Relaxed surfaces of Ba2TaTi3As4O2 (Cmmm)

Miller indices refer to the conventional cell with roughly a = 8.0 Å, b = 8.0 Å, c = 7.3 Å. A slab's termination, or an adsorbate's site, needn't be the most stable one. Unless it was free, the lattice is the bulk crystal's, which may come from another functional.

A (001) slab (8 As, 4 Ba, 4 O, 2 Ta and 6 Ti atoms), relaxed in PBEsol:
24
Lattice="5.6943 0 0 -0.0354 5.6941 0 0 0 30.3192" pbc="T T F"
Ba 4.253 1.433 8.447
As 1.408 1.415 9.754
As 4.253 4.277 9.754
O 4.244 1.442 11.454
Ti -0.008 2.853 11.564
Ti 2.826 2.851 11.561
O 1.419 4.249 11.623
Ta -0.027 5.686 11.559
Ti 2.806 5.685 11.564
As 1.42 1.426 13.328
As 4.242 4.265 13.328
Ba 1.395 4.273 15.127
Ba 4.264 1.422 15.192
As 1.417 1.429 16.992
As 4.239 4.269 16.992
O 4.24 1.445 18.696
Ti 2.853 0.009 18.755
Ta 5.686 0.008 18.76
Ti 2.833 2.843 18.758
Ti 5.667 2.841 18.755
O 1.415 4.253 18.866
As 1.406 1.417 20.565
As 4.251 4.28 20.565
Ba 1.406 4.261 21.872

A (001) slab with Ba2 beyond the crystal's formula (16 As, 10 Ba, 8 O, 4 Ta and 12 Ti atoms), relaxed in PBEsol:
50
Lattice="5.6943 0 0 0.0708 11.3883 0 0 0 30.3192" pbc="T T F"
Ba 4.29 4.108 8.423
Ba 1.475 7.124 8.425
Ba 4.329 10.12 8.423
As 1.445 4.221 9.713
As 4.321 7.115 9.684
As 1.481 10.03 9.712
As 4.283 1.42 9.79
O 4.278 4.261 11.242
O 1.487 7.137 11.183
O 4.319 9.945 11.251
O 1.451 1.444 11.461
Ti 2.857 2.85 11.548
Ta 0.041 5.696 11.521
Ti 2.881 5.7 11.54
Ti 0.061 8.54 11.541
Ti 2.9 8.543 11.511
Ta 0.009 0.004 11.561
Ti 2.852 0.008 11.571
Ti 5.71 2.846 11.569
As 4.274 1.434 13.304
As 1.456 4.303 13.285
As 4.305 7.128 13.262
As 1.499 9.917 13.285
Ba 1.428 1.423 15.149
Ba 4.303 4.279 15.166
Ba 1.462 7.109 15.153
Ba 4.337 9.966 15.17
As 4.266 1.471 17.035
As 4.309 7.086 17.034
As 1.491 9.954 17.015
As 1.46 4.26 17.057
Ti 0.055 8.542 18.75
Ti 2.913 11.381 18.748
Ti 2.865 2.845 18.808
Ti 5.704 2.848 18.778
Ti 2.884 5.688 18.779
Ta 5.724 5.692 18.798
Ti 2.908 8.538 18.771
Ta 5.756 11.384 18.758
O 4.314 9.944 18.859
O 1.446 1.444 19.068
O 4.278 4.251 19.136
O 1.487 7.128 19.078
As 1.482 9.968 20.529
As 4.284 1.359 20.607
As 1.444 4.274 20.635
As 4.321 7.167 20.606
Ba 1.436 1.268 21.896
Ba 4.29 4.264 21.895
Ba 1.475 7.28 21.896

A (001) slab with Ba2 beyond the crystal's formula (8 As, 6 Ba, 4 O, 2 Ta and 6 Ti atoms), relaxed in PBEsol:
26
Lattice="5.6943 0 0 -0.0354 5.6941 0 0 0 30.3192" pbc="T T F"
Ba 4.259 1.427 8.414
Ba 1.4 4.267 8.414
As 1.413 1.421 9.717
As 4.246 4.273 9.717
O 4.246 1.439 11.184
O 1.412 4.255 11.184
Ta 0 0 11.535
Ti 2.847 0 11.543
Ti -0.018 2.847 11.543
Ti 2.829 2.847 11.522
As 1.426 1.434 13.265
As 4.233 4.26 13.265
Ba 4.268 1.418 15.16
Ba 1.391 4.276 15.16
As 1.426 1.434 17.054
As 4.233 4.26 17.054
Ta 0 0 18.784
Ti 2.847 0 18.776
Ti -0.018 2.847 18.776
Ti 2.829 2.847 18.798
O 4.246 1.439 19.135
O 1.412 4.255 19.135
As 1.413 1.421 20.602
As 4.246 4.273 20.602
Ba 4.259 1.427 21.906
Ba 1.4 4.267 21.906

A (001) slab with As2Ba2 beyond the crystal's formula (18 As, 10 Ba, 8 O, 4 Ta and 12 Ti atoms), relaxed in PBEsol:
52
Lattice="5.6943 0 0 0.0708 11.3883 0 0 0 34.0127" pbc="T T F"
As 4.327 7.105 8.989
Ba 4.295 4.106 10.171
Ba 1.476 7.125 10.18
Ba 4.329 10.122 10.165
As 1.449 4.19 11.58
As 4.318 7.117 11.576
As 1.48 10.061 11.573
As 4.282 1.421 11.66
O 1.489 7.137 13.104
O 4.279 4.252 13.204
O 4.318 9.947 13.203
Ta 0.049 5.687 13.349
Ti 2.894 8.549 13.346
Ta 0.006 0.004 13.419
Ti 2.849 0.006 13.426
O 1.452 1.444 13.434
Ti 0.018 2.842 13.428
Ti 2.859 2.849 13.42
Ti 2.877 5.691 13.371
Ti 0.068 8.546 13.369
As 1.452 4.318 15.149
As 4.311 7.126 15.11
As 1.496 9.908 15.146
As 4.276 1.426 15.184
Ba 1.429 1.43 17
Ba 4.302 4.282 17.026
Ba 1.463 7.106 16.987
Ba 4.336 9.959 17.013
As 1.489 9.962 18.828
As 4.269 1.481 18.867
As 1.454 4.262 18.903
As 4.313 7.071 18.864
Ti 5.697 2.842 20.644
Ti 2.888 5.697 20.642
Ti 0.053 8.547 20.584
Ti 2.906 8.539 20.593
O 4.313 9.945 20.579
Ti 2.916 11.383 20.586
Ta 5.759 11.384 20.593
Ti 2.872 2.839 20.667
Ta 5.716 5.702 20.664
O 1.447 1.441 20.81
O 1.486 7.137 20.809
O 4.276 4.252 20.909
As 4.285 1.328 22.439
As 1.447 4.271 22.437
As 4.317 7.199 22.433
As 1.483 9.967 22.353
Ba 1.436 1.266 23.847
Ba 4.289 4.263 23.833
Ba 1.47 7.282 23.841
As 1.438 4.283 25.024

A (001) slab with As2Ba4 beyond the crystal's formula (18 As, 12 Ba, 8 O, 4 Ta and 12 Ti atoms), relaxed in PBEsol:
54
Lattice="8.0278 0 0 0 8.0779 0 0 0 34.0127" pbc="T T F"
As 6.039 0 8.935
Ba 0.019 2.039 10.229
Ba 4.005 2.029 10.225
Ba 0.019 6.039 10.229
Ba 4.005 6.049 10.225
As 2.01 0 11.57
As 6.023 0 11.597
As 2.014 4.039 11.613
As 6.02 4.039 11.573
O 0.006 2.045 13.069
O 4.017 1.998 13.072
O 0.006 6.033 13.069
O 4.017 6.08 13.072
Ta 0.007 0 13.369
Ti 4.012 0 13.366
Ti 2.012 2.025 13.404
Ti 6.026 2.018 13.383
Ti 0 4.039 13.385
Ta 4.018 4.039 13.398
Ti 2.012 6.053 13.404
Ti 6.026 6.06 13.383
As 2.02 0 15.121
As 6.01 0 15.112
As 1.994 4.039 15.129
As 6.039 4.039 15.125
Ba 0 2.01 17.006
Ba 4.014 2.027 17.006
Ba 0 6.068 17.006
Ba 4.014 6.051 17.006
As 2.018 0 18.901
As 6.008 0 18.891
As 1.989 4.039 18.888
As 6.034 4.039 18.884
Ti 4.016 0 20.646
Ta 8.02 0 20.644
Ti 2.002 2.018 20.63
Ti 6.016 2.025 20.609
Ti 0 4.039 20.627
Ta 4.01 4.039 20.614
Ti 2.002 6.06 20.63
Ti 6.016 6.053 20.609
O 4.01 1.998 20.941
O 8.022 2.045 20.944
O 8.022 6.033 20.944
O 4.01 6.08 20.941
As 2.005 0 22.416
As 6.018 0 22.443
As 2.008 4.039 22.44
As 6.014 4.039 22.4
Ba 4.023 2.029 23.787
Ba 8.009 2.039 23.784
Ba 4.023 6.049 23.787
Ba 8.009 6.039 23.784
As 1.988 0 25.078
